Relaxed point defects in BaBi2O6 (P-31m)

Each is one defect in a periodic cell, named by the atoms that it adds and removes. Nearby atoms may have rearranged, and its site needn't be the most stable one. Unless it was free, the lattice is the bulk crystal's, which may come from another functional.

Ar in place of one Ba atom (ArBa5Bi12O36), loosely relaxed in r2SCAN:
54
Lattice="8.4089 4.8549 0 0 9.7098 0 0 0 11.5613" pbc="T T T"
Ar 1.327 10.021 0.713
O 1.928 7.317 1.107
O 1.463 6.074 1.613
O 7.21 12.615 1.643
O 7.32 6.724 1.745
O 1.681 3.204 1.804
O 4.791 4.927 1.787
O 4.664 8.068 1.793
O 4.386 11.64 1.754
O 7.404 9.674 1.869
Bi 5.609 3.334 2.894
Bi 5.617 6.509 2.915
Bi 2.872 8.098 2.884
Bi 8.284 8.123 2.947
Bi 8.198 11.294 2.941
Bi 2.766 1.957 3.052
O 1.031 7.897 3.873
O 3.291 9.839 3.934
O 1.009 1.88 4.134
O 6.312 4.902 4.087
O 3.815 6.715 4.063
O 3.914 3.173 4.205
O 0.545 4.883 4.162
O 6.63 7.818 4.229
O 6.575 11.67 4.204
Ba 2.776 4.957 5.9
Ba 5.652 9.731 5.911
Ba 8.4 14.556 5.852
O 1.753 3.034 7.404
O 4.989 4.894 7.412
O 1.721 6.812 7.391
O 4.542 7.835 7.424
O 2.212 9.737 7.384
O 7.833 9.747 7.441
O 4.546 11.643 7.401
O 7.365 12.719 7.419
O 7.384 6.72 7.47
Bi 2.819 1.644 8.608
Bi 5.655 3.279 8.629
Bi 0.042 3.262 8.668
Bi 0.041 6.527 8.672
Bi 5.641 6.496 8.672
Bi 2.823 8.127 8.651
O 3.958 2.927 9.849
O 0.718 4.897 9.847
O 3.887 6.734 9.84
O 1.118 7.885 9.841
O 6.651 7.995 9.782
O 3.562 9.745 9.778
O 6.673 11.533 9.778
O 1.162 1.959 9.857
O 6.182 4.876 9.889
Ba 2.95 4.769 11.366
Ba 5.637 9.831 11.45

Ar in place of one Ba atom (ArBa5Bi12O36, charge +2), loosely relaxed in r2SCAN:
54
Lattice="8.4089 4.8549 0 0 9.7098 0 0 0 11.5613" pbc="T T T"
Ba 5.625 9.796 0.045
O 6.334 6.419 0.327
O 4.532 7.759 1.646
O 1.791 2.957 1.718
O 7.821 9.634 1.737
O 2.244 9.668 1.688
O 7.228 12.535 1.686
O 4.664 4.667 1.838
O 1.803 6.535 1.838
O 4.547 11.46 1.759
Bi 5.422 6.306 2.843
Bi 2.773 8.073 2.901
Bi 2.834 11.241 2.932
Bi 8.408 11.355 2.927
Bi 0.209 3.328 2.99
Bi 5.596 12.824 2.961
O 6.742 7.677 3.704
O 6.326 4.831 4.015
O 1.073 1.812 4.112
O 1.044 7.9 4.089
O 3.877 2.912 4.17
O 0.645 4.898 4.23
O 3.903 6.758 4.16
O 3.468 9.638 4.158
O 6.713 11.526 4.203
Ba 5.67 9.592 5.706
Ba 2.893 4.887 5.823
Ba 0.036 9.691 5.769
O 1.801 3.018 7.376
O 1.794 6.757 7.431
O 4.494 7.824 7.398
O 7.826 9.775 7.415
O 4.512 11.534 7.354
O 7.386 6.724 7.48
O 2.048 9.727 7.52
O 7.416 12.785 7.512
O 5.122 4.884 7.813
Bi 2.784 1.628 8.648
Bi 0.104 3.31 8.603
Bi 5.637 12.733 8.575
Bi 0.097 6.5 8.665
Bi 5.669 6.698 8.668
Bi 2.809 8.151 8.669
O 6.697 8.142 9.729
O 3.659 9.753 9.737
O 3.981 3.005 9.825
O 0.717 4.891 9.837
O 1.168 2.05 9.884
O 3.978 6.768 9.911
O 1.229 7.724 9.943
O 6.746 11.561 9.867
O 5.703 5.77 11.043
Ba 2.721 4.824 11.533
Ar 0.006 9.635 11.473

Ar in place of one Ba atom (ArBa5Bi12O36, charge +4, atomic moments summing to 1.7 μB), loosely relaxed in r2SCAN:
54
Lattice="8.4089 4.8549 0 0 9.7098 0 0 0 11.5613" pbc="T T T"
Ba 5.648 9.719 0.015
O 6.053 5.201 0.42
O 5.09 4.942 1.486
O 2.382 9.694 1.532
O 1.704 3.007 1.613
O 4.608 11.616 1.561
O 7.387 12.696 1.678
O 4.701 7.807 1.783
O 7.817 9.703 1.827
O 1.917 6.591 1.88
Bi 2.871 11.341 2.722
Bi 0.095 6.575 2.942
Bi 2.822 8.195 2.892
Bi 5.702 12.807 2.871
Bi 0.277 3.426 3.065
Bi 5.484 6.508 3.144
O 3.862 3.203 3.837
O 6.265 4.84 4.009
O 6.894 7.727 4.001
O 1.074 8.062 4.04
O 3.562 9.82 4.027
O 1.207 1.878 4.07
O 6.756 11.573 4.165
O 0.77 5.012 4.255
O 3.852 6.869 4.286
Ba 5.629 9.667 5.741
Ba 0.036 0.047 5.776
Ba 2.894 4.828 5.909
O 4.463 11.567 7.319
O 1.727 6.732 7.44
O 4.445 7.885 7.436
O 1.694 2.955 7.533
O 7.301 6.705 7.501
O 7.685 9.751 7.474
O 7.379 12.796 7.528
O 1.894 9.711 7.657
O 5.058 4.861 7.764
Bi 8.348 8.145 8.636
Bi 5.596 12.741 8.583
Bi 0.034 6.48 8.675
Bi 5.548 6.661 8.66
Bi 2.742 8.085 8.729
Bi 2.829 11.273 8.657
O 3.901 2.986 9.806
O 3.616 9.703 9.778
O 0.552 4.817 9.883
O 3.92 6.738 9.918
O 6.673 11.538 9.864
O 1.203 7.561 10.019
O 6.727 7.772 9.954
O 1.275 2.23 10.081
O 5.523 4.901 10.856
Ar 0.239 0.265 11.125
Ba 2.586 4.931 11.461

Ar in place of one Ba atom (ArBa5Bi12O36, charge -1, atomic moments summing to 0.9 μB), loosely relaxed in r2SCAN:
54
Lattice="8.4089 4.8549 0 0 9.7098 0 0 0 11.5613" pbc="T T T"
Ar 8.396 4.871 0.007
Ba 5.614 9.698 0.012
O 7.247 6.85 1.645
O 4.541 7.86 1.718
O 2.273 9.694 1.667
O 7.738 9.704 1.721
O 4.538 11.552 1.706
O 7.284 12.601 1.691
O 1.777 3.075 1.753
O 4.843 4.844 1.776
O 1.781 6.606 1.795
Bi 0.008 3.234 2.899
Bi 5.597 6.459 2.907
Bi 2.803 8.08 2.912
Bi 2.805 11.327 2.891
Bi 8.394 11.328 2.916
Bi 5.616 12.93 2.903
O 1.045 1.8 4.064
O 3.885 2.973 4.12
O 0.628 4.847 4.135
O 6.303 4.85 4.089
O 3.892 6.733 4.141
O 6.695 7.819 4.131
O 1.06 7.874 4.102
O 3.449 9.71 4.126
O 6.679 11.571 4.163
Ba 0.001 0 5.781
Ba 2.807 4.852 5.779
Ba 5.609 9.7 5.781
O 1.728 2.984 7.385
O 4.971 4.852 7.422
O 1.724 6.727 7.425
O 7.35 6.691 7.45
O 4.52 7.826 7.412
O 7.786 9.713 7.423
O 4.525 11.589 7.421
O 2.117 9.705 7.453
O 7.366 12.749 7.48
Bi 2.796 1.624 8.639
Bi 0.019 3.232 8.64
Bi 5.609 6.483 8.64
Bi 2.812 8.097 8.646
Bi 0.002 6.472 8.658
Bi 5.609 12.938 8.652
O 3.871 3.011 9.832
O 0.671 4.854 9.839
O 3.874 6.7 9.838
O 6.635 7.946 9.766
O 3.575 9.716 9.768
O 6.633 11.483 9.793
O 1.133 1.951 9.857
O 6.141 4.861 9.88
O 1.153 7.737 9.894
Ba 2.801 4.857 11.533

Ar in place of one Ba atom (ArBa5Bi12O36, charge +1, atomic moments summing to 0.9 μB), loosely relaxed in r2SCAN:
54
Lattice="8.4089 4.8549 0 0 9.7098 0 0 0 11.5613" pbc="T T T"
Ba 5.581 9.797 0.046
O 6.452 6.542 0.473
O 1.812 2.964 1.745
O 4.456 7.84 1.657
O 7.821 9.644 1.722
O 7.213 12.524 1.669
O 4.606 4.646 1.833
O 1.788 6.564 1.838
O 2.192 9.682 1.785
O 4.54 11.434 1.803
Bi 5.449 6.332 2.716
Bi 8.401 11.362 2.923
Bi 0.207 3.338 2.983
Bi 2.776 8.07 2.957
Bi 2.831 11.241 2.993
Bi 5.593 12.841 2.951
O 6.739 7.696 3.678
O 6.351 4.86 3.94
O 3.954 6.723 4.123
O 1.028 7.891 4.12
O 1.07 1.853 4.158
O 3.897 2.916 4.199
O 0.659 4.908 4.216
O 3.45 9.639 4.228
O 6.702 11.527 4.193
Ba 5.659 9.575 5.718
Ba 2.946 4.879 5.825
Ba 8.4 4.857 5.776
O 1.78 6.759 7.307
O 4.496 11.538 7.344
O 1.788 3.009 7.381
O 4.576 7.784 7.425
O 2.092 9.739 7.43
O 7.823 9.718 7.374
O 7.35 12.708 7.403
O 7.381 6.635 7.627
O 5.123 4.88 7.876
Bi 2.779 1.61 8.638
Bi 0.094 3.292 8.626
Bi 0.098 6.481 8.561
Bi 2.812 8.125 8.575
Bi 5.63 12.715 8.573
Bi 5.648 6.681 8.839
O 3.627 9.723 9.708
O 3.983 2.966 9.843
O 0.773 4.911 9.77
O 1.146 7.799 9.766
O 6.697 8.223 9.755
O 6.759 11.514 9.811
O 1.18 2.04 9.9
O 3.837 6.766 9.868
O 5.863 5.787 11.178
Ba 2.73 4.847 11.514
Ar 0.09 9.599 11.525

Ar in place of one Ba atom (ArBa5Bi12O36, charge +3, atomic moments summing to 0.9 μB), loosely relaxed in r2SCAN:
54
Lattice="8.4089 4.8549 0 0 9.7098 0 0 0 11.5613" pbc="T T T"
O 6.085 4.551 0.266
Ar 8.094 6.277 0.838
O 5.193 4.771 1.395
O 2.408 9.685 1.538
O 4.68 7.723 1.635
O 4.715 11.53 1.631
O 1.96 3.175 1.744
O 7.896 9.702 1.833
O 7.467 12.691 1.791
O 1.938 6.576 1.896
Bi 2.944 11.311 2.749
Bi 2.874 8.162 2.887
Bi 5.755 12.758 2.946
Bi 0.153 6.542 3.015
Bi 5.577 6.483 2.982
Bi 0.352 3.416 3.056
O 6.909 7.746 3.897
O 1.176 1.757 3.967
O 3.945 3.085 3.959
O 6.283 4.847 3.986
O 3.663 9.765 4.003
O 1.171 8.014 4.108
O 3.972 6.824 4.178
O 0.797 4.96 4.315
O 6.83 11.558 4.254
Ba 8.392 4.881 5.815
Ba 5.657 9.635 5.795
Ba 2.954 4.916 5.925
O 7.233 6.87 7.341
O 4.344 7.83 7.305
O 4.435 11.585 7.312
O 1.692 3.045 7.383
O 2.005 9.703 7.45
O 1.68 6.674 7.51
O 7.635 9.771 7.57
O 7.339 12.797 7.585
O 5.081 4.871 7.721
Bi 5.531 6.714 8.543
Bi 2.708 1.611 8.594
Bi 0.003 3.266 8.642
Bi 5.53 12.75 8.607
Bi 2.694 8.129 8.672
Bi 8.398 11.348 8.765
O 3.615 9.743 9.67
O 1.026 1.859 9.796
O 3.808 3.027 9.777
O 3.906 6.795 9.838
O 6.686 7.777 9.881
O 6.613 11.585 9.927
O 0.5 4.828 9.961
O 1.12 7.752 9.997
O 5.474 4.782 10.727
Ba 2.62 5.01 11.408
Ba 5.622 9.677 11.499

Ar in place of one Ba atom (ArBa11Bi24O72, charge -2), relaxed in r2SCAN:
108
Lattice="11.2119 0 -5.7806 -5.606 9.7098 -5.7806 5.606 9.7098 5.7806" pbc="T T T"
Ar 5.61 9.705 -11.555
Bi 5.595 6.477 -8.64
Bi 2.812 8.084 -8.64
Bi 8.414 8.102 -8.642
Bi 2.81 11.337 -8.643
Bi 8.413 11.316 -8.64
Bi 5.594 12.943 -8.641
O 9.43 3.089 -7.581
O -2.041 9.711 -7.579
O 9.428 16.33 -7.583
O 6.661 7.887 -7.458
O 3.497 9.712 -7.457
O 6.659 11.533 -7.459
O 6.25 4.852 -7.438
O 3.879 6.719 -7.39
O 9.492 6.718 -7.442
O 1.075 7.842 -7.439
O 9.065 9.709 -7.393
O 1.073 11.578 -7.442
O 3.875 12.706 -7.395
O 9.491 12.7 -7.44
O 6.25 14.569 -7.439
Ba 8.442 4.798 -5.779
Ba 2.804 4.854 -5.78
Ba -0.064 9.709 -5.777
Ba 5.605 9.709 -5.782
Ba 8.441 14.62 -5.778
O 10.064 1.988 -4.09
O 7.319 3.003 -4.081
O 4.927 4.86 -4.082
O 10.553 4.871 -4.077
O 1.749 6.693 -4.081
O 7.347 6.694 -4.087
O -1.058 7.839 -4.081
O 4.541 7.863 -4.08
O 10.144 7.869 -4.085
O -3.304 9.709 -4.09
O 2.131 9.709 -4.09
O 7.736 9.709 -4.08
O 10.149 11.544 -4.08
O -1.056 11.572 -4.076
O 4.543 11.55 -4.077
O 1.743 12.718 -4.085
O 7.344 12.718 -4.092
O 10.553 14.549 -4.077
O 4.928 14.561 -4.082
O 7.326 16.41 -4.075
O 10.064 17.429 -4.088
Bi 5.605 3.23 -2.891
Bi -0.004 6.468 -2.891
Bi 5.607 6.467 -2.889
Bi 11.217 6.471 -2.89
Bi 2.799 8.089 -2.889
Bi 8.414 8.089 -2.89
Bi 2.799 11.331 -2.89
Bi 8.414 11.33 -2.891
Bi -0.004 12.949 -2.89
Bi 5.607 12.952 -2.89
Bi 11.217 12.95 -2.889
Bi 5.608 16.189 -2.888
O 1.147 1.986 -1.693
O 3.886 3.01 -1.704
O 0.661 4.87 -1.703
O 6.284 4.858 -1.697
O 3.869 6.701 -1.687
O 9.47 6.702 -1.694
O 12.269 7.848 -1.704
O 1.065 7.874 -1.7
O 6.67 7.868 -1.701
O 3.477 9.71 -1.699
O 9.082 9.71 -1.69
O 14.522 9.71 -1.69
O 1.069 11.551 -1.694
O 6.672 11.556 -1.7
O 12.271 11.579 -1.698
O 3.866 12.725 -1.692
O 9.465 12.725 -1.699
O 0.66 14.548 -1.701
O 6.286 14.559 -1.697
O 3.894 16.416 -1.698
O 1.149 17.431 -1.691
Ba 2.771 4.799 -0.001
Ba 8.41 4.855 0.001
Ba 0.001 9.709 0.001
Ba 5.608 9.71 0.002
Ba 11.276 9.71 -0.001
Ba 2.771 14.621 0
O 7.338 6.713 1.617
O 2.148 9.71 1.615
O 7.334 12.7 1.611
O 4.962 4.85 1.66
O 1.722 6.719 1.661
O 10.139 7.84 1.663
O 4.554 7.885 1.68
O 7.716 9.707 1.678
O 4.552 11.532 1.678
O 10.137 11.577 1.66
O 1.722 12.7 1.663
O 4.963 14.567 1.658
O 1.784 3.088 1.804
O 13.255 9.708 1.8
O 1.783 16.331 1.802
Bi 5.618 6.475 2.862
Bi 2.8 8.103 2.861
Bi 8.403 8.083 2.864
Bi 2.8 11.317 2.863
Bi 8.4 11.335 2.861
Bi 5.618 12.942 2.86
